Relaxed structures from a DFT study of Sn(NMe2)4 adsorbed on α-cristobalite SiO2(101) with 2.4 OSiMe3 and 2.4 OH per nm²

They can include metastable forms and reference structures, such as a clean host or a free molecule. Learned potentials proposed many of the starting structures, and made any amorphous part.

A slab (C20H72N4O64Si36Sn), relaxed in r2SCAN+rVV10 with the first 40 atoms held:
197
Lattice="12.8567 0 0 -2.0524 12.6918 0 0 0 36" pbc="T T F"
H 7.08 2.814 5
H 3.353 5.987 5
H -0.375 9.16 5
H 8.755 12.333 5
H 1.73 0.184 5.474
H 10.859 3.357 5.474
H 7.132 6.53 5.474
H 3.405 9.703 5.474
O 5.86 1.102 6.332
O 2.133 4.275 6.332
O 11.262 7.448 6.332
O 7.535 10.621 6.332
Si 6.589 2.542 6.355
Si 2.862 5.715 6.355
Si -0.866 8.888 6.355
Si 8.264 12.061 6.355
Si 2.254 0.294 6.843
O 9.267 0.518 6.773
Si 11.383 3.467 6.843
O 5.539 3.691 6.773
Si 7.656 6.64 6.843
O 1.812 6.864 6.773
Si 3.929 9.813 6.843
O 10.941 10.037 6.773
O 0 2.816 6.898
O 9.129 5.989 6.898
O 5.402 9.162 6.898
O 1.675 12.335 6.898
Si 5.232 0.017 7.345
O 2.383 1.84 7.29
Si 1.505 3.19 7.345
O 11.512 5.013 7.29
Si 10.634 6.363 7.345
O 7.785 8.186 7.29
Si 6.907 9.536 7.345
O 4.058 11.358 7.29
O 7.806 2.577 7.414
O 4.078 5.75 7.414
O 0.351 8.923 7.414
O 9.48 12.096 7.414
Si 9.108 1.718 7.848
Si 5.378 4.896 7.837
Si 1.648 8.067 7.838
Si 10.776 11.235 7.846
O 10.408 2.676 7.864
O 6.682 5.847 7.864
O 2.956 9.016 7.865
O -0.773 12.187 7.867
O 5.263 0.656 8.832
O 10.662 6.997 8.832
O 6.937 10.152 8.848
O 1.515 3.798 8.852
O 8.953 1.103 9.332
O 5.176 4.304 9.319
O 1.44 7.472 9.32
O 10.567 10.615 9.322
O 6.016 8.146 10.247
O 2.205 11.344 10.169
Si 4.892 0.132 10.312
O 0.555 1.856 10.31
O 9.771 4.997 10.265
Si 10.345 6.506 10.337
Si 6.594 9.653 10.346
Si 1.18 3.342 10.372
O 7.447 3.82 10.603
O 3.707 6.953 10.568
O -0.057 10.045 10.63
Si 5.917 4.296 10.75
Si 2.201 7.499 10.74
O 11.168 0.582 10.752
Si 9.65 1.117 10.793
Si -1.562 10.618 10.764
O 3.779 1.08 11.001
O 9.22 7.458 11.006
O 5.472 10.595 11.034
O 0.119 4.346 11.063
O 6.213 0.161 11.233
O 11.683 6.611 11.225
Si 5.157 7.194 11.236
Si 1.418 10.376 11.206
Si 12.658 0.855 11.34
O 2.533 3.383 11.257
Si 8.913 4.039 11.254
O 7.899 9.712 11.289
O 9.638 2.611 11.407
O 5.909 5.777 11.419
O 2.248 8.998 11.357
O -1.473 12.118 11.36
O 8.804 0.126 11.744
O 5.124 3.257 11.685
Si 3.723 2.464 11.84
O 1.415 6.542 11.759
O 10.458 9.68 11.779
Si 0.016 5.735 11.882
Si 9.098 8.812 11.889
Si 5.372 11.988 11.862
O 8.839 4.672 12.746
O 5.041 7.853 12.718
O 1.362 11.049 12.683
H 1.006 11.943 12.738
O -0.16 1.526 12.793
H 8.421 5.534 12.836
H 4.687 8.748 12.758
O 3.507 2.108 13.395
O 8.816 8.415 13.414
H 0.044 8.618 13.412
H 9.536 11.631 13.415
O 5.087 11.674 13.414
H 6.06 2.048 13.469
H 3.762 5.249 13.492
O -0.256 5.533 13.451
H 7.801 1.845 13.582
H 12.632 1.023 13.656
H 11.227 8.339 13.892
H -1.051 11.548 14.029
C 6.861 1.726 14.129
H 0.953 3.689 14.112
H 5.24 4.464 14.056
C -0.597 8.269 14.227
C 4.208 4.701 14.327
H 6.891 6.118 14.31
H 8.38 12.634 14.293
H 11.238 2.567 14.396
C 9.239 11.971 14.414
H 2.351 7.011 14.467
Si 3.302 3.12 14.713
Si -0.074 6.563 14.748
H 6.754 10.204 14.743
H 2.144 12.609 14.669
Si 4.633 12.65 14.691
H 9.561 2.165 14.836
H 5.784 8.735 14.762
Si 8.166 8.149 14.913
N 12.409 0.002 15.033
H 6.904 2.42 14.973
C 1.475 3.25 14.959
H 10.158 3.811 14.999
H 8.45 5.649 15.022
H 2.83 11.025 15.024
H 8.926 11.081 14.97
C -1.279 11.881 15.047
H 1.101 2.232 15.088
C 10.442 2.76 15.114
C 7.635 6.372 15.07
H -0.462 8.97 15.055
H 4.236 5.377 15.183
C 6.668 9.211 15.184
C 2.935 12.096 15.216
C 1.696 6.742 15.299
H -0.439 12.479 15.41
H -1.361 10.981 15.67
H 2.099 5.852 15.778
H 1.218 3.805 15.861
H 10.704 5.833 15.89
H 6.81 12.628 15.929
H 7.141 6.245 16.039
H 1.738 7.56 16.025
C 11.769 5.831 16.125
H 10.34 7.913 16.091
H 5.078 2.125 16.184
C 9.449 8.522 16.212
H 9.764 9.566 16.22
C 5.762 12.417 16.151
C 4.022 2.38 16.26
H 12.052 4.788 16.294
H 6.502 9.329 16.258
H 2.781 12.272 16.282
N 10.89 2.519 16.479
H 3.464 1.496 16.568
H 5.695 11.415 16.571
H 7.497 0.43 16.926
Sn 11.98 0.855 16.877
H 3.918 3.125 17.056
H -0.949 6.381 17.06
H 8.141 10.923 17.071
H 9.027 8.302 17.197
H 8.931 2.363 17.337
H 9.677 3.97 17.373
C 9.888 2.895 17.46
N 0.861 1.424 17.758
H 0.234 3.42 17.92
H -0.445 12.157 17.944
C 8.221 11.232 18.111
H 1.931 3.137 18.344
N 9.253 12.228 18.287
C 0.917 2.72 18.404
H 7.23 11.589 18.431
C 1.654 0.43 18.453
H 2.706 0.744 18.482
H 10.247 2.71 18.476
H 8.456 10.338 18.706
H 1.34 0.268 19.497
H 0.652 2.674 19.475
C 11.338 0.017 19.655
H 12.081 0.807 19.775
H 10.365 0.414 19.987
H 9.556 11.894 20.341

A slab (C20H72N4O64Si36Sn), relaxed in r2SCAN+rVV10 with the first 40 atoms held:
197
Lattice="12.8567 0 0 -2.0524 12.6918 0 0 0 36" pbc="T T F"
H 7.08 2.814 5
H 3.353 5.987 5
H -0.375 9.16 5
H 8.755 12.333 5
H 1.73 0.184 5.474
H 10.859 3.357 5.474
H 7.132 6.53 5.474
H 3.405 9.703 5.474
O 5.86 1.102 6.332
O 2.133 4.275 6.332
O 11.262 7.448 6.332
O 7.535 10.621 6.332
Si 6.589 2.542 6.355
Si 2.862 5.715 6.355
Si -0.866 8.888 6.355
Si 8.264 12.061 6.355
Si 2.254 0.294 6.843
O 9.267 0.518 6.773
Si 11.383 3.467 6.843
O 5.539 3.691 6.773
Si 7.656 6.64 6.843
O 1.812 6.864 6.773
Si 3.929 9.813 6.843
O 10.941 10.037 6.773
O 0 2.816 6.898
O 9.129 5.989 6.898
O 5.402 9.162 6.898
O 1.675 12.335 6.898
Si 5.232 0.017 7.345
O 2.383 1.84 7.29
Si 1.505 3.19 7.345
O 11.512 5.013 7.29
Si 10.634 6.363 7.345
O 7.785 8.186 7.29
Si 6.907 9.536 7.345
O 4.058 11.358 7.29
O 7.806 2.577 7.414
O 4.078 5.75 7.414
O 0.351 8.923 7.414
O 9.48 12.096 7.414
Si 9.108 1.718 7.848
Si 5.377 4.896 7.837
Si 1.648 8.067 7.838
Si 10.776 11.235 7.846
O 10.408 2.676 7.864
O 6.682 5.846 7.865
O 2.956 9.016 7.865
O -0.773 12.187 7.867
O 5.264 0.655 8.832
O 10.663 7 8.83
O 6.938 10.153 8.847
O 1.512 3.798 8.852
O 8.951 1.104 9.331
O 5.173 4.305 9.319
O 1.438 7.473 9.32
O 10.563 10.615 9.322
O 5.983 8.165 10.245
O 2.171 11.361 10.169
Si 4.869 0.146 10.311
O 0.522 1.872 10.31
O 9.734 5.017 10.257
Si 10.321 6.521 10.333
Si 6.572 9.667 10.344
Si 1.156 3.355 10.371
O 7.428 3.805 10.622
O 3.69 6.946 10.593
Si 2.188 7.508 10.746
O -0.075 10.038 10.651
O 11.15 0.572 10.772
Si 9.639 1.126 10.796
Si 5.903 4.303 10.756
Si -1.576 10.625 10.769
O 3.755 1.107 10.979
O 0.095 4.371 11.044
O 9.195 7.488 10.979
O 5.451 10.625 11.012
O 11.645 6.622 11.241
Si 5.146 7.201 11.242
Si 1.403 10.385 11.211
O 6.175 0.173 11.252
Si 12.644 0.861 11.344
O 2.499 3.397 11.272
Si 8.899 4.047 11.254
O 2.246 9.012 11.35
O 7.863 9.725 11.307
O 9.644 2.628 11.394
O 5.911 5.789 11.411
O -1.476 12.129 11.353
O 5.091 3.283 11.696
O 8.771 0.157 11.75
Si 3.696 2.478 11.84
O 1.382 6.568 11.765
O 10.427 9.704 11.785
Si -0.01 5.75 11.881
Si 9.072 8.825 11.887
Si 5.348 12.004 11.86
O 8.834 4.68 12.746
O 5.044 7.855 12.726
O 1.354 11.056 12.688
H 0.992 11.947 12.748
O -0.166 1.53 12.797
H 8.401 5.533 12.844
H 4.688 8.749 12.776
O 3.483 2.102 13.392
O 8.798 8.402 13.407
H 0.037 8.616 13.405
H 9.521 11.637 13.422
O 5.075 11.672 13.411
H 6.003 2.038 13.495
H 3.754 5.243 13.525
O -0.274 5.533 13.45
H 7.748 1.852 13.573
H 12.612 1.032 13.662
H 11.217 8.345 13.877
C 6.82 1.721 14.138
H 0.933 3.69 14.107
H 5.224 4.445 14.092
H -1.077 11.566 14.057
C -0.61 8.273 14.218
H 6.881 6.108 14.333
H 8.356 12.659 14.267
H 11.21 2.578 14.378
C 4.191 4.683 14.357
C 9.206 11.989 14.411
H 2.332 7.004 14.48
Si 3.274 3.102 14.719
Si -0.096 6.566 14.746
H 6.725 10.188 14.725
H 2.132 12.565 14.693
Si 4.62 12.64 14.695
H 9.524 2.187 14.798
H 5.766 8.712 14.788
Si 8.156 8.146 14.911
N 12.37 0.018 15.045
H 6.873 2.408 14.986
C 1.447 3.246 14.956
H 10.129 3.831 14.961
H 8.449 5.647 15.032
H -0.475 8.977 15.043
H 2.843 10.992 15.044
H 8.872 11.109 14.97
H 1.062 2.233 15.086
C 10.405 2.779 15.085
C 7.633 6.369 15.084
C -1.319 11.897 15.074
H 4.214 5.348 15.222
C 6.653 9.203 15.186
C 2.934 12.064 15.234
C 1.671 6.738 15.308
H -0.484 12.494 15.45
H -1.409 10.995 15.693
H 2.068 5.846 15.789
H 1.193 3.806 15.857
H 10.671 5.85 15.878
H 6.811 12.638 15.908
H 1.711 7.555 16.035
C 11.736 5.838 16.117
H 7.149 6.246 16.058
H 10.337 7.935 16.082
C 5.767 12.419 16.142
H 5.036 2.097 16.199
C 9.442 8.539 16.201
H 9.75 9.584 16.193
C 3.977 2.34 16.264
H 12.01 4.792 16.279
H 6.505 9.34 16.26
H 2.786 12.238 16.301
H 3.424 1.446 16.549
N 10.832 2.543 16.457
H 5.713 11.417 16.563
H 7.505 0.429 16.922
Sn 11.921 0.885 16.878
H 3.853 3.071 17.07
H -0.979 6.381 17.056
H 8.138 10.915 17.086
H 9.027 8.328 17.19
H 8.858 2.407 17.278
H 9.62 4.006 17.331
C 9.817 2.929 17.42
N 0.786 1.477 17.774
H 0.151 3.473 17.895
H -0.519 12.215 18.006
C 8.2 11.234 18.124
H 1.846 3.204 18.337
N 9.19 12.271 18.297
H 10.156 2.738 18.442
C 0.833 2.784 18.397
H 7.194 11.553 18.436
C 1.574 0.498 18.495
H 2.626 0.814 18.526
H 8.467 10.353 18.727
H 1.251 0.359 19.54
H 0.56 2.757 19.466
C 11.248 0.079 19.658
H 11.96 0.899 19.772
H 10.257 0.443 19.978
H 9.491 11.976 20.358

A slab (C20H72N4O64Si36Sn), relaxed in r2SCAN+rVV10 with the first 40 atoms held:
197
Lattice="12.8567 0 0 -2.0524 12.6918 0 0 0 36" pbc="T T F"
H 7.08 2.814 5
H 3.353 5.987 5
H -0.375 9.16 5
H 8.755 12.333 5
H 1.73 0.184 5.474
H 10.859 3.357 5.474
H 7.132 6.53 5.474
H 3.405 9.703 5.474
O 5.86 1.102 6.332
O 2.133 4.275 6.332
O 11.262 7.448 6.332
O 7.535 10.621 6.332
Si 6.589 2.542 6.355
Si 2.862 5.715 6.355
Si -0.866 8.888 6.355
Si 8.264 12.061 6.355
Si 2.254 0.294 6.843
O 9.267 0.518 6.773
Si 11.383 3.467 6.843
O 5.539 3.691 6.773
Si 7.656 6.64 6.843
O 1.812 6.864 6.773
Si 3.929 9.813 6.843
O 10.941 10.037 6.773
O 0 2.816 6.898
O 9.129 5.989 6.898
O 5.402 9.162 6.898
O 1.675 12.335 6.898
Si 5.232 0.017 7.345
O 2.383 1.84 7.29
Si 1.505 3.19 7.345
O 11.512 5.013 7.29
Si 10.634 6.363 7.345
O 7.785 8.186 7.29
Si 6.907 9.536 7.345
O 4.058 11.358 7.29
O 7.806 2.577 7.414
O 4.078 5.75 7.414
O 0.351 8.923 7.414
O 9.48 12.096 7.414
Si 9.109 1.719 7.846
Si 5.374 4.895 7.837
Si 1.647 8.069 7.831
Si 10.774 11.236 7.849
O 10.407 2.677 7.865
O 6.683 5.842 7.865
O 2.958 9.014 7.864
O -0.771 12.182 7.865
O 5.282 0.634 8.844
O 10.671 6.981 8.84
O 6.975 10.15 8.842
O 1.515 3.786 8.863
O 8.959 1.103 9.33
O 5.142 4.299 9.313
O 1.413 7.478 9.307
O 10.531 10.642 9.33
O 2.133 11.343 10.132
O 6.013 8.126 10.194
Si 4.851 0.114 10.313
O 0.524 1.847 10.294
O 9.745 4.996 10.28
Si 10.334 6.501 10.344
Si 6.583 9.633 10.318
Si 1.166 3.328 10.384
O 3.687 6.978 10.53
O 7.41 3.826 10.566
O -0.121 10.041 10.625
Si 5.881 4.298 10.745
Si 2.18 7.512 10.721
Si 9.598 1.117 10.815
Si -1.613 10.645 10.781
O 11.122 0.6 10.86
O 5.427 10.583 10.928
O 3.749 1.095 10.969
O 9.209 7.471 10.988
O 0.106 4.337 11.082
Si 8.858 4.047 11.249
Si 5.137 7.205 11.199
Si 1.358 10.379 11.182
O 6.122 0.093 11.307
O 2.505 3.362 11.298
O 11.652 6.586 11.264
O 2.203 9.01 11.343
O 7.84 9.689 11.323
Si 12.637 0.888 11.377
O 9.562 2.611 11.436
O 5.866 5.78 11.406
O -1.507 12.14 11.388
O 8.715 0.118 11.726
O 5.112 3.259 11.699
O 1.405 6.537 11.726
O 10.403 9.71 11.794
Si 5.323 11.917 11.839
Si 3.719 2.452 11.852
Si 0.014 5.73 11.895
Si 9.068 8.808 11.897
O 1.292 11.073 12.646
O 8.741 4.687 12.737
O 5.022 7.877 12.669
H 4.725 8.79 12.738
H 0.804 11.902 12.703
O -0.074 1.621 12.786
H 8.432 5.596 12.797
H -0.01 8.668 13.177
O 3.562 2.067 13.409
O 8.8 8.366 13.411
O 5.113 11.448 13.367
O -0.195 5.59 13.491
H 10.164 0.735 13.568
H 12.32 1.54 13.681
H 4.287 5.139 13.793
H 7.932 1.532 13.948
H 6.191 1.766 13.872
H 10.6 3.118 13.889
H 2.574 7.135 13.988
H 11.312 8.354 13.968
C -0.466 8.362 14.121
H 1.255 3.936 14.199
H 5.62 4.136 14.364
H 0.857 0.072 14.493
C 6.998 1.353 14.484
C 10.469 0.523 14.595
C 4.604 4.467 14.594
H 8.901 12.233 14.602
H 2.196 12.428 14.564
Si 0.203 6.718 14.664
Si 3.479 2.991 14.797
H 5.955 7.637 14.827
H 6.275 9.367 14.785
H 2.686 10.761 14.85
Si 4.659 12.218 14.774
C 10.801 2.894 14.94
H 9.628 5.911 14.946
C 2.041 6.897 14.91
H -0.226 9.139 14.851
N 11.402 1.557 15.049
C 1.689 3.38 15.029
H 7.889 5.656 15.021
Si 8.378 8.086 14.985
H 1.162 2.424 15.079
H -1.479 11.135 15.142
C 2.885 11.799 15.124
H 9.566 0.466 15.208
C 6.577 8.427 15.248
H 0.144 11.828 15.16
H 11.499 3.644 15.314
H 2.494 6.007 15.343
C -0.917 12.069 15.288
H 7.041 1.929 15.412
C 8.702 6.291 15.38
H 9.849 2.983 15.482
H 4.642 5.053 15.516
H 2.208 7.724 15.608
H 9.18 10.25 15.911
H 1.49 3.915 15.958
H 10.456 9.024 16.015
C 9.382 9.192 16.104
H 5.031 1.643 16.245
H 6.673 11.518 16.196
C 5.585 11.551 16.245
H 2.674 11.92 16.189
C 4.015 2.027 16.297
C -0.525 6.176 16.291
H 11.242 6.157 16.298
H 6.374 8.497 16.32
H 3.33 1.198 16.49
H 8.755 6.159 16.465
H 5.218 10.55 16.477
H -0.17 5.182 16.575
N -1.117 12.668 16.599
Sn 12.144 1.096 16.921
H -0.201 6.878 17.066
H 9.095 8.994 17.141
H 5.311 12.191 17.089
H 3.961 2.709 17.151
H 0.525 11.77 17.542
H 9.2 1.617 17.607
H -0.968 10.834 17.69
C -0.563 11.858 17.667
N 10.622 0.085 17.87
N -0.181 2.811 17.886
H 1.825 2.217 18.011
H 10.727 3.584 18.071
C 9.524 0.898 18.365
H 9.741 11.129 18.437
H 8.668 0.253 18.594
C 1.106 2.832 18.553
C 11.668 3.549 18.624
H 1.497 3.86 18.583
H -0.747 12.315 18.643
H 12 4.586 18.762
C 8.927 11.743 18.823
H 8.064 11.081 18.984
H 9.761 1.454 19.285
H 1.059 2.474 19.596
H 11.465 3.135 19.625
H 9.224 12.133 19.812

A slab (C20H72N4O64Si36Sn), relaxed in r2SCAN+rVV10 with the first 40 atoms held:
197
Lattice="12.8567 0 0 -2.0524 12.6918 0 0 0 36" pbc="T T F"
H 7.08 2.814 5
H 3.353 5.987 5
H -0.375 9.16 5
H 8.755 12.333 5
H 1.73 0.184 5.474
H 10.859 3.357 5.474
H 7.132 6.53 5.474
H 3.405 9.703 5.474
O 5.86 1.102 6.332
O 2.133 4.275 6.332
O 11.262 7.448 6.332
O 7.535 10.621 6.332
Si 6.589 2.542 6.355
Si 2.862 5.715 6.355
Si -0.866 8.888 6.355
Si 8.264 12.061 6.355
Si 2.254 0.294 6.843
O 9.267 0.518 6.773
Si 11.383 3.467 6.843
O 5.539 3.691 6.773
Si 7.656 6.64 6.843
O 1.812 6.864 6.773
Si 3.929 9.813 6.843
O 10.941 10.037 6.773
O 0 2.816 6.898
O 9.129 5.989 6.898
O 5.402 9.162 6.898
O 1.675 12.335 6.898
Si 5.232 0.017 7.345
O 2.383 1.84 7.29
Si 1.505 3.19 7.345
O 11.512 5.013 7.29
Si 10.634 6.363 7.345
O 7.785 8.186 7.29
Si 6.907 9.536 7.345
O 4.058 11.358 7.29
O 7.806 2.577 7.414
O 4.078 5.75 7.414
O 0.351 8.923 7.414
O 9.48 12.096 7.414
Si 9.103 1.724 7.836
Si 1.649 8.067 7.835
Si 10.779 11.238 7.844
O 10.412 2.669 7.865
Si 5.376 4.889 7.856
O 6.681 5.844 7.864
O 2.955 9.017 7.866
O -0.773 12.19 7.865
O 5.272 0.651 8.832
O 1.548 3.801 8.846
O 10.678 6.977 8.839
O 6.913 10.142 8.857
O 8.879 1.137 9.317
O 1.432 7.458 9.307
O 10.58 10.635 9.326
O 5.192 4.302 9.351
O 0.542 1.825 10.235
O 9.615 5.014 10.219
O 2.222 11.371 10.217
Si 4.892 0.171 10.326
Si 1.142 3.322 10.335
Si 10.266 6.491 10.321
O 5.935 8.194 10.3
Si 6.56 9.682 10.37
O 11.121 0.597 10.599
O 3.661 6.917 10.639
Si 9.618 1.156 10.747
Si 2.153 7.473 10.747
O -0.047 10.121 10.671
O 7.362 3.757 10.777
Si 5.848 4.314 10.833
Si -1.567 10.645 10.777
O 0.011 4.303 10.946
O 9.154 7.489 10.93
O 3.781 1.157 10.961
O 5.46 10.651 11.065
Si 12.58 0.856 11.242
Si 1.442 10.386 11.241
O 6.201 0.213 11.264
O 2.41 3.37 11.326
Si 8.866 4.055 11.294
O 11.552 6.529 11.291
Si 5.11 7.218 11.296
O 2.219 8.975 11.349
O 7.879 9.737 11.299
O 9.662 2.648 11.381
O 5.896 5.816 11.443
O -1.549 12.143 11.397
O 8.806 0.178 11.725
O 1.302 6.513 11.714
O 10.467 9.659 11.748
O 4.974 3.37 11.805
Si -0.062 5.654 11.839
Si 3.631 2.476 11.895
Si 9.091 8.818 11.85
Si 5.372 12.05 11.882
O 12.49 1.479 12.736
O 1.457 10.997 12.741
H 12.111 2.357 12.848
O 8.916 4.703 12.781
O 4.994 7.859 12.784
H 8.595 5.602 12.902
H 4.632 8.748 12.855
H 1.058 11.859 12.888
H 7.485 2.179 13.141
O 3.351 2.01 13.4
O -0.25 5.282 13.39
O 8.861 8.36 13.373
O 5.163 11.818 13.463
H 0.592 8.393 13.719
H 5.879 1.952 13.817
H -1.132 8.101 13.951
H 9.503 11.354 14.014
C 6.942 1.915 14.051
H 2.594 6.379 14.109
H 9.912 0.603 14.217
C -0.146 7.965 14.401
H 0.891 3.286 14.489
H 6.505 10.053 14.503
H 10.874 10.369 14.527
H 6.595 5.976 14.602
H -0.246 12.18 14.58
Si 7.494 0.255 14.675
Si 0.226 6.164 14.732
H 7.156 2.699 14.782
C 9.846 10.647 14.773
Si 2.79 1.733 14.935
H 5.397 4.718 14.921
Si 8.791 9.112 14.861
C 2.058 5.965 14.966
H 4.941 6.425 15.004
C 9.304 0.364 15.093
H 0.33 1.748 15.133
H 2.355 4.92 15.076
H 1.451 12.001 15.061
C 1.117 2.5 15.209
C 5.734 5.717 15.236
C 7.001 9.418 15.239
C 0.548 12.593 15.21
H 6.491 8.452 15.253
H -0.111 8.555 15.322
H 7.635 12.136 15.532
H 9.861 11.175 15.73
H 9.449 1.167 15.822
H 4.309 8.279 15.819
H 5.034 2.114 15.947
H 11.039 5.449 15.916
H 2.386 6.5 15.864
H 10.503 7.692 15.964
H 3.437 12.24 15.974
C 9.46 7.946 16.139
C 4.013 2.432 16.154
H 1.08 2.938 16.208
H 3.995 3.524 16.179
C -0.756 5.493 16.163
H 8.876 7.022 16.172
H 6.877 9.871 16.226
H 0.224 12.444 16.246
C 4.5 12.382 16.173
H 7.979 4.867 16.302
H 2.815 9.105 16.266
H -0.435 4.483 16.42
H 4.903 11.433 16.531
N 6.121 5.783 16.634
C 3.739 8.662 16.666
H 6.728 3.74 16.845
H 6.649 0.418 16.983
C 7.108 4.767 16.965
H -0.643 6.119 17.052
H 9.393 8.409 17.127
H 4.317 9.479 17.123
H 3.752 2.082 17.157
N 3.415 7.607 17.604
H 7.453 4.884 17.995
H 1.932 5.361 17.975
H 2.192 3.616 18.128
Sn 4.822 6.228 18.139
H 7.616 7.304 18.313
H 1.655 8.486 18.332
C 2.296 4.582 18.647
C 2.616 8.111 18.709
N 3.657 4.846 19.048
H 3.1 8.941 19.249
C 7.296 7.466 19.343
H 4.243 2.824 19.352
H 2.407 7.316 19.428
H 1.628 4.55 19.521
H 7.127 8.548 19.481
N 6.122 6.672 19.637
C 4.232 3.8 19.863
H 8.128 7.184 20.004
H 5.26 4.048 20.137
H 3.66 3.671 20.794
C 5.611 6.907 20.971
H 4.7 6.33 21.139
H 5.383 7.969 21.162
H 6.349 6.596 21.723

A slab (C20H72N4O64Si36Sn), relaxed in r2SCAN+rVV10 with the first 40 atoms held:
197
Lattice="12.8567 0 0 -2.0524 12.6918 0 0 0 36" pbc="T T F"
H 7.08 2.814 5
H 3.353 5.987 5
H -0.375 9.16 5
H 8.755 12.333 5
H 1.73 0.184 5.474
H 10.859 3.357 5.474
H 7.132 6.53 5.474
H 3.405 9.703 5.474
O 5.86 1.102 6.332
O 2.133 4.275 6.332
O 11.262 7.448 6.332
O 7.535 10.621 6.332
Si 6.589 2.542 6.355
Si 2.862 5.715 6.355
Si -0.866 8.888 6.355
Si 8.264 12.061 6.355
Si 2.254 0.294 6.843
O 9.267 0.518 6.773
Si 11.383 3.467 6.843
O 5.539 3.691 6.773
Si 7.656 6.64 6.843
O 1.812 6.864 6.773
Si 3.929 9.813 6.843
O 10.941 10.037 6.773
O 0 2.816 6.898
O 9.129 5.989 6.898
O 5.402 9.162 6.898
O 1.675 12.335 6.898
Si 5.232 0.017 7.345
O 2.383 1.84 7.29
Si 1.505 3.19 7.345
O 11.512 5.013 7.29
Si 10.634 6.363 7.345
O 7.785 8.186 7.29
Si 6.907 9.536 7.345
O 4.058 11.358 7.29
O 7.806 2.577 7.414
O 4.078 5.75 7.414
O 0.351 8.923 7.414
O 9.48 12.096 7.414
Si 9.102 1.721 7.839
Si 1.649 8.073 7.823
O 10.411 2.668 7.867
Si 5.374 4.889 7.854
O 6.682 5.84 7.865
O 2.958 9.016 7.866
Si 10.777 11.235 7.852
O -0.775 12.19 7.866
O 5.285 0.658 8.827
O 6.96 10.162 8.839
O 1.502 3.794 8.858
O 10.717 6.945 8.853
O 8.873 1.13 9.319
O 5.164 4.307 9.348
O 1.405 7.473 9.289
O 10.583 10.63 9.339
O 5.916 8.195 10.19
O 2.08 11.432 10.152
Si 4.827 0.196 10.303
O 0.443 1.895 10.307
O 9.594 5.036 10.26
Si 10.26 6.51 10.339
Si 6.532 9.686 10.321
Si 1.095 3.373 10.368
O 3.639 6.93 10.586
O 11.064 0.573 10.683
Si 2.151 7.534 10.708
Si 9.56 1.146 10.776
O 7.328 3.769 10.757
Si 5.818 4.335 10.83
O 9.149 7.563 10.847
O -0.108 10.086 10.779
Si -1.617 10.657 10.818
O 3.742 1.233 10.89
O 5.395 10.671 10.915
O 0.014 4.39 11.021
Si 5.092 7.251 11.217
Si 1.408 10.424 11.229
O 6.093 0.177 11.299
Si 12.53 0.869 11.295
O 2.38 3.416 11.342
Si 8.825 4.054 11.298
O 2.258 9.049 11.271
O 7.785 9.732 11.333
O 9.617 2.647 11.391
O 5.872 5.85 11.415
O 11.493 6.552 11.386
O -1.556 12.174 11.387
O 8.695 0.194 11.74
O 1.281 6.634 11.701
O 4.949 3.406 11.823
O 10.362 9.733 11.81
Si 5.293 12 11.836
Si 3.603 2.508 11.88
Si -0.054 5.752 11.904
Si 9.02 8.825 11.854
O 4.973 7.963 12.67
H 4.596 8.849 12.712
O 1.518 11.052 12.718
O 12.459 1.438 12.813
O 8.829 4.681 12.795
H 8.435 5.552 12.912
H 1.03 11.858 12.912
H 12.042 2.292 12.959
O 8.741 8.263 13.321
O 3.326 1.979 13.365
O 5.097 11.578 13.374
O -0.096 5.487 13.496
H 7.507 1.994 13.561
H 3.01 6.169 13.586
H 1.171 8.557 13.698
H 5.801 1.639 13.847
H 6.174 6.559 14.032
H -0.516 8.379 14.177
C 6.798 1.579 14.284
H 0.913 3.405 14.258
H -0.646 12.348 14.276
H 9.729 0.102 14.516
C 0.513 8.141 14.461
C 2.596 5.921 14.563
H 10.771 6.537 14.583
Si 0.774 6.306 14.686
H 6.12 9.245 14.686
Si 5.229 12.533 14.741
H 2.822 4.874 14.775
Si 2.652 1.722 14.859
H 7.289 5.588 15.025
C 6.584 6.419 15.035
Si 8.823 7.989 14.954
H 0.92 11.909 15
C 0.099 12.626 15.029
C 1.127 2.761 15.11
H 9.416 5.567 15.123
H 6.818 2.231 15.159
H 0.255 2.124 15.268
H 3.133 6.525 15.303
C 9.912 6.528 15.254
H 9.039 10.431 15.33
C 6.993 12.549 15.333
H 0.726 8.67 15.395
N 7.235 7.627 15.55
C 6.305 8.751 15.648
H 10.567 9.591 15.555
H 5.76 6.147 15.704
C 9.491 9.528 15.743
H 3.077 11.727 15.652
H 7.295 11.591 15.757
H 4.318 3.178 15.962
H 1.242 3.397 15.988
H 5.346 8.391 16.029
C 4.109 11.757 16.007
H -0.391 12.513 16.001
H 9.17 0.618 16.108
C 3.922 2.175 16.143
H 4.763 1.483 16.166
H 4.417 10.729 16.208
H 8.252 3.641 16.276
H -0.551 4.936 16.3
H 10.274 6.565 16.282
C 0.138 5.778 16.366
H 6.689 9.492 16.354
H 6.636 4.151 16.774
H 9.339 9.524 16.825
H -0.387 6.599 16.859
H 0.97 5.486 17.011
H 4.129 12.302 16.954
H 3.459 2.178 17.134
C 7.626 3.895 17.15
H 10.167 4.388 17.388
H 3.997 5.196 17.505
H 7.527 2.962 17.74
H 3.821 7.729 17.657
N 8.201 4.97 17.909
H 5.346 4.422 18.348
C 9.565 4.678 18.265
N 5.431 6.52 18.332
C 4.687 5.289 18.363
Sn 7.487 6.858 18.424
C 4.554 7.654 18.48
H 5.12 8.59 18.5
H 10.052 5.55 18.717
H 9.651 3.843 18.986
H 4.057 5.213 19.269
H 3.961 7.605 19.412
H 7.813 3.992 20.432
H 6.1 4.407 20.547
N 7.416 5.978 20.948
C 7.078 4.561 21
H 9.47 5.613 21.082
H 5.428 6.603 21.073
H 8.98 7.277 21.443
H 6.626 7.844 21.469
C 8.711 6.227 21.566
C 6.378 6.786 21.575
H 7.051 4.192 22.038
H 8.699 5.988 22.641
H 6.275 6.554 22.646
